Relaxed structures from a DFT study of these cases, among others:
- the reaction AlH2* + F* + H2(g) → AlH3* + HF(g) at a top Al atom (originally bonded to 3 O and 3 F) on fluorinated α-Al2O3(0001), with 15.3 F per nm²
- the reaction AlH3* → Al vacancy + AlH3(g) at a top Al atom (originally bonded to 3 O and 3 F) on fluorinated α-Al2O3(0001), with 15.3 F per nm²
- the reaction Al* + 3 F* → Al vacancy + AlF3(g) at a top Al atom (originally bonded to 3 O and 3 F) on fluorinated α-Al2O3(0001), with 15.3 F per nm²
- the reaction Al* + 3 F* + 3 H2(g) → Al vacancy + AlH3(g) + 3 HF(g) at a top Al atom (originally bonded to 3 O and 3 F) on fluorinated α-Al2O3(0001), with 15.3 F per nm²
- gaseous AlH3
- the reaction AlH2* + F* + SiH4(g) → AlH3* + SiH3F(g) at a top Al atom (originally bonded to 3 O and 3 F) on fluorinated α-Al2O3(0001), with 15.3 F per nm²
- the reaction Al* + 3 F* + 3 SiH4(g) → Al vacancy + AlH3(g) + 3 SiH3F(g) at a top Al atom (originally bonded to 3 O and 3 F) on fluorinated α-Al2O3(0001), with 15.3 F per nm²
- a top Al atom (originally bonded to 3 O and 3 F) carrying 2 H (the surface has 2 F fewer) on fluorinated α-Al2O3(0001), with 15.3 F per nm²

They can include metastable forms and reference structures, such as a clean host or a free molecule. Learned potentials proposed many of the starting structures, and made any amorphous part.

A slab (42 Al, 39 F, 3 H and 42 O atoms), relaxed in r2SCAN+rVV10 with the first 28 atoms held:
126
Lattice="12.5758 0 0 -6.2879 10.891 0 0 0 25" pbc="T T F"
F 10.91 0.639 6
F 1.387 1.123 6.001
F 3.873 1.349 6.001
F 6.419 2.195 6.001
F 9.472 2.679 6
F -0.618 2.905 6
F 1.928 3.751 6
F 4.981 4.235 6
F 7.466 4.461 6
F -2.563 5.307 6
F 0.489 5.791 6
F 2.975 6.017 6
F 5.521 6.863 6
F -4.002 7.347 6
F -1.516 7.573 6
F 1.03 8.419 6.001
F 4.082 8.903 6
F 6.568 9.129 6
F -3.462 9.975 6
F -0.409 10.459 6
F 2.077 10.684 6
Al 5.391 1.038 6.824
Al 0.899 2.593 6.824
Al 8.984 4.149 6.824
Al 4.492 5.705 6.824
Al 0.001 7.261 6.824
Al -4.491 8.817 6.824
Al 3.594 10.373 6.824
Al 2.695 0.519 7.152
Al 10.78 2.073 7.152
Al 6.289 3.631 7.155
Al 1.798 5.187 7.153
Al -2.694 6.741 7.153
Al 5.391 8.299 7.152
Al 0.898 9.855 7.153
O 4.279 0.077 8.068
O 6.775 0.555 8.068
O 9.599 0.923 8.062
O -0.213 1.634 8.059
O 2.289 2.117 8.062
O 5.112 2.48 8.069
O 7.873 3.187 8.069
O 10.371 3.666 8.068
O 0.621 4.038 8.066
O 3.382 4.747 8.068
O 5.881 5.225 8.069
O 8.709 5.589 8.068
O -1.11 6.3 8.069
O 1.389 6.779 8.069
O 4.216 7.148 8.068
O 6.978 7.851 8.062
O -3.1 8.335 8.066
O -0.276 8.704 8.069
O 2.481 9.409 8.066
O 4.981 9.889 8.059
O -4.766 10.26 8.059
Al 0.001 0 8.882
Al 8.082 1.553 8.884
Al 3.594 3.116 8.883
Al -0.899 4.668 8.883
Al 7.191 6.222 8.883
Al 2.697 7.778 8.882
Al -1.795 9.336 8.883
Al 5.383 1.041 9.431
Al 0.901 2.601 9.415
Al 8.984 4.14 9.431
Al 4.499 5.71 9.431
Al 0.001 7.261 9.431
Al -4.485 8.811 9.415
Al 3.586 10.371 9.415
O 8.357 0.111 10.241
O 11.184 0.464 10.218
O 1.099 0.974 10.217
O 3.858 1.663 10.249
O 6.697 2.039 10.245
O 9.208 2.509 10.25
O -0.613 3.217 10.243
O 2.207 3.599 10.241
O 4.706 4.072 10.244
O 7.463 4.78 10.245
O 0.216 5.628 10.248
O 5.8 6.719 10.249
O 8.303 7.181 10.241
O -1.521 7.891 10.248
O 1.307 8.263 10.248
O 3.81 8.751 10.243
O 6.583 9.453 10.218
O -3.194 9.814 10.243
O -2.284 5.138 10.252
O 2.982 6.344 10.252
O -0.696 10.301 10.253
Al 2.64 0.511 11.156
Al 10.814 2.03 11.157
Al 6.289 3.63 11.167
Al 1.804 5.191 11.167
Al -2.693 6.734 11.167
Al 5.412 8.35 11.157
Al 0.892 9.857 11.167
Al 0.001 0 11.499
Al 8.099 1.557 11.477
Al 3.588 3.1 11.477
Al -0.893 4.65 11.48
Al 7.18 6.235 11.477
Al 2.708 7.792 11.48
Al -1.813 9.34 11.48
F 7.061 0.408 12.314
F 9.618 1.22 12.311
H -0.508 1.411 12.253
F 2.537 1.953 12.311
F 5.105 2.795 12.313
F 7.604 3.023 12.313
F -1.869 3.457 12.332
F 0.627 4.356 12.316
F 3.112 4.573 12.314
F 6.157 5.073 12.313
F 8.693 5.91 12.314
F -1.389 6.115 12.319
F 1.688 6.63 12.319
F 4.23 7.543 12.332
F 6.712 7.718 12.311
F -2.827 8.171 12.316
F -0.296 9.037 12.32
F 2.203 9.255 12.316
H 5.321 9.745 12.253
H -4.811 10.626 12.253
F -2.358 10.782 12.332

A molecule (2 Al and 6 H atoms), relaxed in r2SCAN+rVV10:
8
pbc="F F F"
Al -0.853 0.422 -0.881
H -2.365 0.379 -0.451
H -0.247 0.914 -2.248
H 0.09 1.065 0.422
Al 0.853 -0.422 0.881
H 2.366 -0.38 0.453
H 0.245 -0.914 2.247
H -0.089 -1.064 -0.424
